Relaxed surfaces of NbAs (I41md)

Miller indices refer to the conventional cell with roughly a = 3.5 Å, c = 11.7 Å. A slab's termination, or an adsorbate's site, needn't be the most stable one. Unless it was free, the lattice is the bulk crystal's, which may come from another functional.

A (001) slab (4 As and 4 Nb atoms), relaxed in RPBE with the first 4 atoms held:
8
Lattice="3.491 0 0 0 3.491 0 0 0 24.6121" pbc="T T F"
As 0 0 6.094
Nb 1.746 1.746 7.103
As 0 1.746 9.095
Nb 1.746 0 10.062
As 1.746 1.746 12.046
Nb 0 0 13.027
As 1.746 0 15.035
Nb 0 1.746 15.819

A (001) slab with O added as an adsorbate (16 As, 16 Nb and 1 O atoms), relaxed in RPBE with the first 16 atoms held:
33
Lattice="6.982 0 0 0 6.982 0 0 0 24.6121" pbc="T T F"
As 0 0 6.094
As 3.491 0 6.094
As 0 3.491 6.094
As 3.491 3.491 6.094
Nb 1.746 1.746 7.103
Nb 5.237 1.746 7.103
Nb 1.746 5.237 7.103
Nb 5.237 5.237 7.103
As 0 1.746 9.095
As 3.491 1.746 9.095
As 0 5.237 9.095
As 3.491 5.237 9.095
Nb 1.746 0 10.062
Nb 5.237 0 10.062
Nb 1.746 3.491 10.062
Nb 5.237 3.491 10.062
As 1.746 5.237 12.042
As 1.746 1.745 12.051
As 5.237 1.746 12.053
As 5.237 5.236 12.056
Nb 3.52 0.004 13.04
Nb 6.953 0.004 13.04
Nb 3.52 3.487 13.039
Nb 6.953 3.487 13.039
As 1.746 3.535 14.931
As 1.746 6.938 14.931
As 5.237 0.126 15.167
As 5.237 3.365 15.166
Nb 3.543 5.237 15.699
Nb 6.93 5.237 15.699
Nb 0.24 1.746 16.082
Nb 3.251 1.746 16.082
O 1.746 1.746 17.366

A (001) slab with O added as an adsorbate (16 As, 16 Nb and 1 O atoms), relaxed in RPBE with the first 16 atoms held:
33
Lattice="6.982 0 0 0 6.982 0 0 0 24.6121" pbc="T T F"
As 0 0 6.094
As 3.491 0 6.094
As 0 3.491 6.094
As 3.491 3.491 6.094
Nb 1.746 1.746 7.103
Nb 5.237 1.746 7.103
Nb 1.746 5.237 7.103
Nb 5.237 5.237 7.103
As 0 1.746 9.095
As 3.491 1.746 9.095
As 0 5.237 9.095
As 3.491 5.237 9.095
Nb 1.746 0 10.062
Nb 5.237 0 10.062
Nb 1.746 3.491 10.062
Nb 5.237 3.491 10.062
As 1.763 5.236 12.042
As 5.219 5.236 12.043
As 1.725 1.745 12.062
As 5.256 1.745 12.061
Nb 3.491 0.017 13.042
Nb 0 3.529 13.03
Nb 3.491 3.474 13.042
Nb 0 6.944 13.03
As 1.758 0.037 15.071
As 5.224 0.045 15.071
As 5.223 3.446 15.071
As 1.759 3.455 15.071
Nb 6.976 5.236 15.589
Nb 3.496 5.237 15.729
Nb 3.486 1.745 15.83
Nb 0.004 1.746 16.184
O 6.979 1.745 17.921

A (001) slab (16 As and 16 Nb atoms), relaxed in RPBE with the first 16 atoms held:
32
Lattice="6.982 0 0 0 6.982 0 0 0 24.6121" pbc="T T F"
As 0 0 6.094
As 3.491 0 6.094
As 0 3.491 6.094
As 3.491 3.491 6.094
Nb 1.746 1.746 7.103
Nb 5.237 1.746 7.103
Nb 1.746 5.237 7.103
Nb 5.237 5.237 7.103
As 0 1.746 9.095
As 3.491 1.746 9.095
As 0 5.237 9.095
As 3.491 5.237 9.095
Nb 1.746 0 10.062
Nb 5.237 0 10.062
Nb 1.746 3.491 10.062
Nb 5.237 3.491 10.062
As 1.746 1.745 12.049
As 5.237 1.746 12.04
As 1.746 5.237 12.04
As 5.237 5.236 12.049
Nb 3.493 0 13.023
Nb 6.98 0 13.023
Nb 3.492 3.491 13.023
Nb 6.981 3.491 13.023
As 5.237 0.078 15.038
As 5.237 3.413 15.037
As 1.746 3.557 15.028
As 1.746 6.916 15.028
Nb 0.093 1.746 15.828
Nb 3.398 1.746 15.828
Nb 3.578 5.237 15.803
Nb 6.895 5.237 15.803
